Relaxed structures from a DFT study of MoF6 adsorbed on amorphous Si2N2O with 1.7 NH2, 3.4 OH and 3.4 NH per nm²

They can include metastable forms and reference structures, such as a clean host or a free molecule. Learned potentials proposed many of the starting structures, and made any amorphous part.

A slab (F6H24MoN38O18Si35), relaxed in r2SCAN+rVV10 with the first 43 atoms held:
122
Lattice="10.922 0 0 0.0679 10.7905 0 0 0 33" pbc="T T F"
H 0.708 9.594 5
H 10.115 7.177 5.79
N 0.896 10.101 5.853
H 7.609 5.787 5.981
H 4.85 7.588 6.139
H 3.106 3.447 6.18
H 0.412 4.178 6.151
H 6.426 8.573 6.28
H 3.903 5.499 6.486
H 7.761 3.693 6.649
O 9.733 1.228 6.785
H 4.053 0.94 6.923
N 7.094 8.241 6.956
Si 10.594 10.637 6.956
N 2.712 3.195 7.079
Si 4.576 6.609 7.206
Si 7.427 6.565 7.23
Si 10.137 7.73 7.165
N 9.49 9.339 7.226
N 7.232 0.273 7.261
Si 1.631 9.395 7.302
H 3.095 9.39 7.338
N 7.762 3.068 7.436
Si 1.142 3.917 7.402
H 6.286 0.528 7.525
Si 8.35 1.5 7.583
N 0.922 7.84 7.628
Si 3.59 1.934 7.909
Si 7.85 9.495 7.861
N 6.018 6.035 8.082
N 8.939 6.819 8.06
N 0.775 10.541 8.269
N 3.588 7.161 8.469
O 0.424 2.97 8.571
N 1.164 5.246 8.554
Si 1.85 6.815 8.665
O 4.874 2.335 8.835
O 2.588 1.441 9.069
Si 8.107 3.356 9.133
N 8.503 1.684 9.304
N 9.365 4.446 9.44
Si 9.002 6.091 9.548
Si 0.161 4.258 9.594
Si 1.459 0.439 9.61
N 7.657 9.647 9.608
Si 6.159 5.463 9.726
N 6.685 3.825 9.955
Si 7.767 0.527 10.242
Si 3.832 7.174 10.187
Si 5.563 2.564 10.293
O 10.337 6.607 10.291
N 2.101 7.256 10.347
O 2.451 10.03 10.265
N 7.52 6.305 10.383
O 4.79 5.884 10.495
N 0.451 1.042 10.904
N 6.254 1.086 10.928
O 4.389 8.37 11.139
Si 1.805 8.781 11.069
N 0.134 9.112 11.084
O 4.63 3.359 11.349
N 0.432 4.015 11.324
Si 7.963 9.203 11.321
N 8.799 10.724 11.525
Si 10.421 7.642 11.553
Si 10.466 10.62 11.693
Si 0.862 2.418 11.885
Si 7.991 6.402 12.025
N 8.82 7.903 11.974
Si 5.929 0.164 12.412
N 2.481 2.238 12.365
N 6.633 9.32 12.412
Si 3.71 3.374 12.661
Si 10.749 5.078 12.697
N 8.987 5.154 12.75
N 0.367 6.746 12.699
N 2.311 8.682 12.718
Si 3.988 8.972 12.659
N 4.327 10.68 12.758
O 3.206 4.806 13.199
O 0.019 2.146 13.285
N 6.856 6.426 13.281
O 10.704 10.481 13.324
Si 3.273 1.122 13.44
O 6.669 1.04 13.591
Si 6.445 8.084 13.709
Si 1.371 7.68 13.776
N 4.418 2.4 13.915
N 4.774 8.202 13.946
O 6.859 3.723 14.047
Si 7.762 5.092 14.018
Si 0.355 0.865 14.242
N 0.574 4.585 14.153
Si 6.058 2.347 14.328
H 4.243 7.467 14.408
N 2.041 0.626 14.512
H 0.309 3.683 14.517
Si 2.2 5.015 14.508
H 10.749 9.084 14.527
N 2.337 6.691 14.793
O 0.49 8.484 14.895
O 7.34 8.499 15.007
H 2.31 10.653 15.149
H 7.804 7.763 15.43
O 10.463 0.964 15.641
N 8.387 5.435 15.554
H 9.382 5.604 15.624
O 2.551 4.108 15.794
H 2.161 6.93 15.764
N 6.428 1.884 16.031
H 3.468 4.035 16.082
H 6.205 0.897 16.152
H 7.441 1.939 16.156
H 0.054 1.155 16.43
H 8.032 4.974 16.379
F 5.284 4.117 16.46
F 4.213 1.77 17.153
F 7.277 3.579 17.697
Mo 5.554 2.854 17.863
F 6.186 1.201 18.416
F 4.039 3.75 18.428
F 5.95 3.211 19.627

A slab (F6H24MoN38O18Si35), relaxed in r2SCAN+rVV10 with the first 43 atoms held:
122
Lattice="10.922 0 0 0.0679 10.7905 0 0 0 33" pbc="T T F"
H 0.708 9.594 5
H 10.115 7.177 5.79
N 0.896 10.101 5.853
H 7.609 5.787 5.981
H 4.85 7.588 6.139
H 3.106 3.447 6.18
H 0.412 4.178 6.151
H 6.426 8.573 6.28
H 3.903 5.499 6.486
H 7.761 3.693 6.649
O 9.733 1.228 6.785
H 4.053 0.94 6.923
N 7.094 8.241 6.956
Si 10.594 10.637 6.956
N 2.712 3.195 7.079
Si 4.576 6.609 7.206
Si 7.427 6.565 7.23
Si 10.137 7.73 7.165
N 9.49 9.339 7.226
N 7.232 0.273 7.261
Si 1.631 9.395 7.302
H 3.095 9.39 7.338
N 7.762 3.068 7.436
Si 1.142 3.917 7.402
H 6.286 0.528 7.525
Si 8.35 1.5 7.583
N 0.922 7.84 7.628
Si 3.59 1.934 7.909
Si 7.85 9.495 7.861
N 6.018 6.035 8.082
N 8.939 6.819 8.06
N 0.775 10.541 8.269
N 3.588 7.161 8.469
O 0.424 2.97 8.571
N 1.164 5.246 8.554
Si 1.85 6.815 8.665
O 4.874 2.335 8.835
O 2.588 1.441 9.069
Si 8.107 3.356 9.133
N 8.503 1.684 9.304
N 9.365 4.446 9.44
Si 9.002 6.091 9.548
Si 0.161 4.258 9.594
Si 1.452 0.446 9.609
N 7.655 9.652 9.62
Si 6.157 5.464 9.726
N 6.685 3.827 9.954
Si 3.832 7.188 10.188
Si 7.763 0.535 10.253
Si 5.565 2.562 10.293
O 10.33 6.61 10.297
N 2.1 7.264 10.345
O 2.441 10.039 10.27
N 7.522 6.308 10.375
O 4.796 5.902 10.499
N 0.428 1.048 10.889
N 6.257 1.094 10.952
O 4.387 8.393 11.135
Si 1.79 8.787 11.063
N 0.118 9.115 11.073
O 4.616 3.364 11.321
N 0.421 4.022 11.325
Si 7.96 9.217 11.341
N 8.792 10.736 11.543
Si 10.417 7.645 11.556
Si 10.462 10.625 11.693
Si 0.839 2.419 11.877
Si 7.999 6.407 12.008
N 8.816 7.91 11.985
N 2.462 2.232 12.324
Si 5.931 0.206 12.469
N 6.648 9.343 12.471
Si 3.681 3.381 12.616
Si 3.961 8.998 12.649
Si 10.758 5.079 12.71
N 0.364 6.748 12.699
N 2.289 8.7 12.713
N 8.987 5.169 12.767
N 4.319 10.696 12.767
O 3.176 4.828 13.117
N 6.822 6.42 13.221
O 10.919 2.155 13.275
O 10.726 10.484 13.316
Si 3.252 1.14 13.428
O 6.615 1.111 13.64
Si 6.378 8.044 13.657
Si 1.36 7.691 13.779
N 4.359 2.442 13.907
N 4.731 8.172 13.913
O 6.84 3.74 14.008
Si 7.719 5.091 13.979
N 0.602 4.587 14.163
Si 0.341 0.883 14.252
Si 5.995 2.398 14.43
H 4.177 7.448 14.369
N 2.029 0.684 14.52
H 0.342 3.688 14.539
Si 2.243 5.028 14.479
H 10.758 9.106 14.523
N 2.342 6.7 14.779
O 0.468 8.477 14.896
O 7.286 8.205 15.074
H 2.238 0.024 15.26
H 7.719 7.343 15.353
F 8.249 10.451 15.435
H 3.41 3.467 15.527
N 8.265 5.602 15.528
F 5.859 10.129 15.639
O 10.556 0.988 15.691
O 2.793 4.181 15.742
H 9.268 5.676 15.656
H 9.664 0.628 15.782
H 2.227 6.945 15.757
N 6.078 2.34 16.123
H 7.835 5.23 16.364
H 5.499 1.703 16.649
H 6.953 2.487 16.603
Mo 7.233 9.608 16.772
F 8.653 8.462 17.1
F 6.295 8.129 17.369
F 8.326 10.723 17.773
F 6.069 10.411 17.974

A slab (F6H24MoN38O18Si35), relaxed in r2SCAN+rVV10 with the first 43 atoms held:
122
Lattice="10.922 0 0 0.0679 10.7905 0 0 0 33" pbc="T T F"
H 0.708 9.594 5
H 10.115 7.177 5.79
N 0.896 10.101 5.853
H 7.609 5.787 5.981
H 4.85 7.588 6.139
H 3.106 3.447 6.18
H 0.412 4.178 6.151
H 6.426 8.573 6.28
H 3.903 5.499 6.486
H 7.761 3.693 6.649
O 9.733 1.228 6.785
H 4.053 0.94 6.923
N 7.094 8.241 6.956
Si 10.594 10.637 6.956
N 2.712 3.195 7.079
Si 4.576 6.609 7.206
Si 7.427 6.565 7.23
Si 10.137 7.73 7.165
N 9.49 9.339 7.226
N 7.232 0.273 7.261
Si 1.631 9.395 7.302
H 3.095 9.39 7.338
N 7.762 3.068 7.436
Si 1.142 3.917 7.402
H 6.286 0.528 7.525
Si 8.35 1.5 7.583
N 0.922 7.84 7.628
Si 3.59 1.934 7.909
Si 7.85 9.495 7.861
N 6.018 6.035 8.082
N 8.939 6.819 8.06
N 0.775 10.541 8.269
N 3.588 7.161 8.469
O 0.424 2.97 8.571
N 1.164 5.246 8.554
Si 1.85 6.815 8.665
O 4.874 2.335 8.835
O 2.588 1.441 9.069
Si 8.107 3.356 9.133
N 8.503 1.684 9.304
N 9.365 4.446 9.44
Si 9.002 6.091 9.548
Si 0.161 4.258 9.594
Si 1.456 0.442 9.61
N 7.652 9.656 9.613
Si 6.16 5.465 9.725
N 6.686 3.829 9.953
Si 7.77 0.533 10.25
Si 3.835 7.178 10.189
Si 5.569 2.566 10.285
O 10.336 6.598 10.296
N 2.104 7.254 10.347
O 2.447 10.036 10.273
N 7.52 6.306 10.38
O 4.793 5.887 10.495
N 0.428 1.041 10.887
N 6.27 1.11 10.954
O 4.395 8.374 11.144
Si 1.801 8.778 11.065
N 0.129 9.1 11.055
O 4.609 3.361 11.309
N 0.399 4.011 11.334
Si 7.958 9.215 11.329
N 8.801 10.731 11.533
Si 10.416 7.638 11.552
Si 10.468 10.606 11.673
Si 0.816 2.41 11.888
Si 7.977 6.412 12.025
N 8.814 7.909 11.969
N 2.448 2.233 12.317
Si 5.938 0.202 12.444
N 6.64 9.361 12.434
Si 3.658 3.392 12.587
Si 10.726 5.075 12.718
N 0.355 6.743 12.706
N 2.309 8.683 12.716
Si 3.986 8.989 12.658
N 4.327 10.703 12.747
N 8.958 5.162 12.78
O 3.144 4.831 13.089
O 10.921 2.117 13.302
N 6.822 6.463 13.257
O 10.746 10.439 13.287
Si 3.249 1.133 13.396
O 6.627 1.098 13.655
Si 6.444 8.118 13.718
Si 1.372 7.676 13.778
N 4.355 2.452 13.882
Si 7.714 5.153 14.04
N 4.771 8.247 13.963
O 6.737 3.829 14.109
Si 0.355 0.82 14.242
N 0.585 4.574 14.161
Si 5.995 2.413 14.354
H 4.247 7.502 14.417
N 2.049 0.66 14.505
Si 2.225 5.017 14.464
H 0.298 3.697 14.569
H 10.75 9.055 14.564
N 2.349 6.68 14.782
O 0.505 8.464 14.914
O 7.359 8.495 15.009
H 2.329 10.733 15.19
H 3.276 3.342 15.393
H 7.811 7.732 15.407
N 8.343 5.631 15.545
H 9.354 5.661 15.609
O 10.599 0.778 15.698
F 8.54 2.64 15.718
O 2.811 4.137 15.697
H 9.675 0.513 15.776
H 2.199 6.919 15.757
N 6.04 2.038 16.107
H 5.82 1.052 16.239
H 7.959 5.259 16.402
H 5.349 2.572 16.63
F 7.989 0.553 16.74
Mo 7.895 2.3 17.433
F 6.922 3.917 17.471
F 9.208 3.55 17.811
F 6.511 1.807 18.566
F 8.869 1.455 18.742

A slab (F6H24MoN38O18Si35), relaxed in r2SCAN+rVV10 with the first 43 atoms held:
122
Lattice="10.922 0 0 0.0679 10.7905 0 0 0 33" pbc="T T F"
H 0.708 9.594 5
H 10.115 7.177 5.79
N 0.896 10.101 5.853
H 7.609 5.787 5.981
H 4.85 7.588 6.139
H 3.106 3.447 6.18
H 0.412 4.178 6.151
H 6.426 8.573 6.28
H 3.903 5.499 6.486
H 7.761 3.693 6.649
O 9.733 1.228 6.785
H 4.053 0.94 6.923
N 7.094 8.241 6.956
Si 10.594 10.637 6.956
N 2.712 3.195 7.079
Si 4.576 6.609 7.206
Si 7.427 6.565 7.23
Si 10.137 7.73 7.165
N 9.49 9.339 7.226
N 7.232 0.273 7.261
Si 1.631 9.395 7.302
H 3.095 9.39 7.338
N 7.762 3.068 7.436
Si 1.142 3.917 7.402
H 6.286 0.528 7.525
Si 8.35 1.5 7.583
N 0.922 7.84 7.628
Si 3.59 1.934 7.909
Si 7.85 9.495 7.861
N 6.018 6.035 8.082
N 8.939 6.819 8.06
N 0.775 10.541 8.269
N 3.588 7.161 8.469
O 0.424 2.97 8.571
N 1.164 5.246 8.554
Si 1.85 6.815 8.665
O 4.874 2.335 8.835
O 2.588 1.441 9.069
Si 8.107 3.356 9.133
N 8.503 1.684 9.304
N 9.365 4.446 9.44
Si 9.002 6.091 9.548
Si 0.161 4.258 9.594
Si 1.458 0.44 9.608
N 7.652 9.659 9.613
Si 6.161 5.466 9.729
N 6.685 3.828 9.956
Si 3.834 7.18 10.188
Si 7.765 0.537 10.255
Si 5.562 2.568 10.29
O 10.337 6.601 10.294
N 2.104 7.256 10.347
O 2.449 10.036 10.27
N 7.523 6.307 10.388
O 4.796 5.893 10.499
N 0.426 1.04 10.881
N 6.266 1.112 10.967
O 4.389 8.379 11.137
Si 1.808 8.781 11.068
N 0.134 9.103 11.066
O 4.588 3.367 11.298
N 0.42 4.014 11.324
Si 7.959 9.213 11.327
N 8.799 10.73 11.536
Si 10.426 7.637 11.552
Si 10.467 10.609 11.674
Si 0.822 2.409 11.873
Si 7.999 6.414 12.029
N 8.825 7.913 11.972
N 2.442 2.221 12.326
N 6.636 9.346 12.426
Si 5.924 0.187 12.454
Si 3.656 3.378 12.594
Si 10.759 5.071 12.707
N 0.372 6.738 12.7
N 2.31 8.685 12.72
Si 3.989 8.982 12.66
N 4.31 10.694 12.746
N 8.993 5.16 12.763
O 3.162 4.819 13.119
O 10.89 2.138 13.268
N 6.866 6.446 13.286
O 10.74 10.456 13.297
Si 3.243 1.128 13.426
O 6.628 1.059 13.676
Si 6.452 8.106 13.713
Si 1.379 7.675 13.778
N 4.357 2.435 13.867
N 4.781 8.203 13.937
O 6.787 3.757 13.966
Si 7.743 5.087 13.996
Si 0.32 0.863 14.235
N 0.609 4.565 14.158
Si 5.98 2.391 14.32
H 4.247 7.48 14.413
N 2.008 0.721 14.542
Si 2.243 5.016 14.488
H 10.769 9.077 14.5
H 0.308 3.69 14.557
N 2.353 6.685 14.788
O 0.48 8.461 14.893
O 7.386 8.542 14.975
H 2.237 0.095 15.306
H 7.783 7.82 15.474
N 8.365 5.334 15.552
F 4.793 0.086 15.653
H 9.59 0.544 15.713
O 10.474 0.919 15.656
H 9.342 5.565 15.665
H 2.947 3.281 15.763
O 2.814 4.235 15.79
H 2.22 6.933 15.763
N 6.132 2.293 16.098
H 7.101 2.384 16.395
H 7.951 4.997 16.405
H 5.618 3.064 16.525
F 7.217 0.192 16.883
F 3.967 1.684 17.215
Mo 5.437 0.513 17.355
F 5.566 9.459 17.426
F 6.284 1.698 18.518
F 4.532 0.144 18.919

A slab (F6H24MoN38O18Si35), relaxed in r2SCAN+rVV10 with the first 43 atoms held:
122
Lattice="10.922 0 0 0.0679 10.7905 0 0 0 33" pbc="T T F"
H 0.708 9.594 5
H 10.115 7.177 5.79
N 0.896 10.101 5.853
H 7.609 5.787 5.981
H 4.85 7.588 6.139
H 3.106 3.447 6.18
H 0.412 4.178 6.151
H 6.426 8.573 6.28
H 3.903 5.499 6.486
H 7.761 3.693 6.649
O 9.733 1.228 6.785
H 4.053 0.94 6.923
N 7.094 8.241 6.956
Si 10.594 10.637 6.956
N 2.712 3.195 7.079
Si 4.576 6.609 7.206
Si 7.427 6.565 7.23
Si 10.137 7.73 7.165
N 9.49 9.339 7.226
N 7.232 0.273 7.261
Si 1.631 9.395 7.302
H 3.095 9.39 7.338
N 7.762 3.068 7.436
Si 1.142 3.917 7.402
H 6.286 0.528 7.525
Si 8.35 1.5 7.583
N 0.922 7.84 7.628
Si 3.59 1.934 7.909
Si 7.85 9.495 7.861
N 6.018 6.035 8.082
N 8.939 6.819 8.06
N 0.775 10.541 8.269
N 3.588 7.161 8.469
O 0.424 2.97 8.571
N 1.164 5.246 8.554
Si 1.85 6.815 8.665
O 4.874 2.335 8.835
O 2.588 1.441 9.069
Si 8.107 3.356 9.133
N 8.503 1.684 9.304
N 9.365 4.446 9.44
Si 9.002 6.091 9.548
Si 0.161 4.258 9.594
Si 1.458 0.441 9.61
N 7.652 9.658 9.614
Si 6.162 5.467 9.731
N 6.686 3.828 9.953
Si 3.834 7.179 10.189
Si 7.762 0.539 10.256
Si 5.565 2.566 10.292
O 10.338 6.609 10.285
N 2.103 7.257 10.346
O 2.45 10.034 10.268
N 7.523 6.311 10.387
O 4.796 5.893 10.498
N 0.431 1.041 10.883
N 6.265 1.107 10.968
O 4.389 8.381 11.136
Si 1.806 8.781 11.067
N 0.135 9.108 11.067
O 4.597 3.363 11.301
N 0.421 4.018 11.32
Si 7.956 9.212 11.333
Si 10.425 7.64 11.548
N 8.8 10.728 11.53
Si 10.469 10.613 11.679
Si 0.833 2.417 11.869
Si 8.002 6.415 12.031
N 8.827 7.915 11.97
N 2.451 2.228 12.326
N 6.639 9.343 12.438
Si 5.925 0.19 12.465
Si 3.678 3.375 12.605
Si 10.746 5.071 12.707
N 8.983 5.152 12.747
N 0.364 6.74 12.697
N 2.307 8.68 12.717
Si 3.983 8.982 12.657
N 4.311 10.689 12.761
O 3.172 4.822 13.103
O 10.901 2.145 13.261
N 6.88 6.456 13.294
O 10.723 10.468 13.304
Si 3.242 1.131 13.422
O 6.607 1.038 13.694
Si 6.444 8.096 13.723
Si 1.372 7.671 13.776
N 4.36 2.427 13.889
O 6.729 3.762 13.908
N 4.769 8.198 13.935
Si 7.716 5.052 13.983
Si 0.328 0.875 14.232
N 0.603 4.572 14.152
Si 6.007 2.38 14.401
H 4.242 7.447 14.376
N 2.012 0.676 14.521
Si 2.244 5.009 14.467
H 10.777 9.092 14.512
H 0.319 3.693 14.553
N 2.344 6.677 14.786
O 0.488 8.47 14.894
O 7.321 8.53 15.033
H 2.284 10.764 15.223
H 3.347 3.369 15.428
H 7.755 7.81 15.503
N 8.33 5.232 15.552
H 9.544 0.879 15.665
O 10.502 0.963 15.661
O 2.807 4.127 15.707
H 9.288 5.531 15.67
H 2.185 6.909 15.761
F 5.326 6.002 15.93
N 6.3 2.215 16.068
H 8.056 4.591 16.282
H 6.23 1.293 16.474
H 5.969 2.91 16.721
F 4.819 8.249 17.143
F 3.401 6.194 17.727
Mo 5.199 6.544 17.691
F 6.986 6.963 17.692
F 5.594 4.796 18.146
F 5.117 6.994 19.464

A slab (H24N38O18Si35), relaxed in r2SCAN+rVV10 with the first 43 atoms held:
115
Lattice="10.922 0 0 0.0679 10.7905 0 0 0 29" pbc="T T F"
H 0.708 9.594 5
H 10.115 7.177 5.79
N 0.896 10.101 5.853
H 7.609 5.787 5.981
H 4.85 7.588 6.139
H 3.106 3.447 6.18
H 0.412 4.178 6.151
H 6.426 8.573 6.28
H 3.903 5.499 6.486
H 7.761 3.693 6.649
O 9.733 1.228 6.785
H 4.053 0.94 6.923
N 7.094 8.241 6.956
Si 10.594 10.637 6.956
N 2.712 3.195 7.079
Si 4.576 6.609 7.206
Si 7.427 6.565 7.23
Si 10.137 7.73 7.165
N 9.49 9.339 7.226
N 7.232 0.273 7.261
Si 1.631 9.395 7.302
H 3.095 9.39 7.338
N 7.762 3.068 7.436
Si 1.142 3.917 7.402
H 6.286 0.528 7.525
Si 8.35 1.5 7.583
N 0.922 7.84 7.628
Si 3.59 1.934 7.909
Si 7.85 9.495 7.861
N 6.018 6.035 8.082
N 8.939 6.819 8.06
N 0.775 10.541 8.269
N 3.588 7.161 8.469
O 0.424 2.97 8.571
N 1.164 5.246 8.554
Si 1.85 6.815 8.665
O 4.874 2.335 8.835
O 2.588 1.441 9.069
Si 8.107 3.356 9.133
N 8.503 1.684 9.304
N 9.365 4.446 9.44
Si 9.002 6.091 9.548
Si 0.161 4.258 9.594
Si 1.457 0.44 9.609
N 7.652 9.652 9.611
Si 6.16 5.463 9.727
N 6.686 3.826 9.953
Si 7.763 0.532 10.247
Si 3.833 7.173 10.187
Si 5.569 2.561 10.291
O 10.335 6.606 10.295
N 2.102 7.255 10.348
O 2.449 10.034 10.27
N 7.521 6.308 10.381
O 4.791 5.883 10.495
N 0.434 1.04 10.893
N 6.262 1.096 10.949
O 4.393 8.37 11.137
Si 1.805 8.78 11.068
N 0.134 9.11 11.078
O 4.616 3.351 11.324
N 0.421 4.019 11.326
Si 7.954 9.211 11.326
N 8.795 10.728 11.529
Si 10.418 7.644 11.553
Si 10.459 10.614 11.684
Si 0.838 2.417 11.872
Si 7.992 6.414 12.023
N 8.819 7.913 11.973
N 2.457 2.234 12.333
Si 5.932 0.185 12.448
N 6.634 9.335 12.431
Si 3.684 3.374 12.618
Si 10.744 5.082 12.705
N 0.361 6.75 12.707
N 2.314 8.681 12.718
Si 3.993 8.978 12.653
N 4.317 10.688 12.746
N 8.986 5.164 12.752
O 3.178 4.82 13.121
O 10.924 2.145 13.28
N 6.845 6.433 13.264
O 10.701 10.47 13.315
Si 3.251 1.123 13.409
O 6.607 1.051 13.658
Si 6.444 8.086 13.713
Si 1.376 7.679 13.776
N 4.35 2.425 13.916
O 6.795 3.716 13.878
N 4.771 8.212 13.949
Si 7.711 5.054 13.967
Si 0.338 0.86 14.228
N 0.589 4.582 14.158
Si 6.003 2.378 14.386
H 4.241 7.469 14.398
N 2.027 0.622 14.498
H 0.333 3.668 14.499
Si 2.231 5.011 14.47
H 10.759 9.077 14.544
N 2.343 6.679 14.786
O 0.518 8.494 14.909
O 7.342 8.46 15.022
H 2.279 10.574 15.04
H 7.784 7.703 15.425
H 3.406 3.438 15.453
N 8.278 5.316 15.55
O 10.463 0.961 15.638
O 2.766 4.12 15.718
H 9.27 5.452 15.682
H 2.201 6.918 15.761
N 6.155 2.329 16.087
H 7.864 4.809 16.318
H 0.077 1.075 16.424
H 7.07 2.079 16.44
H 5.465 1.785 16.588
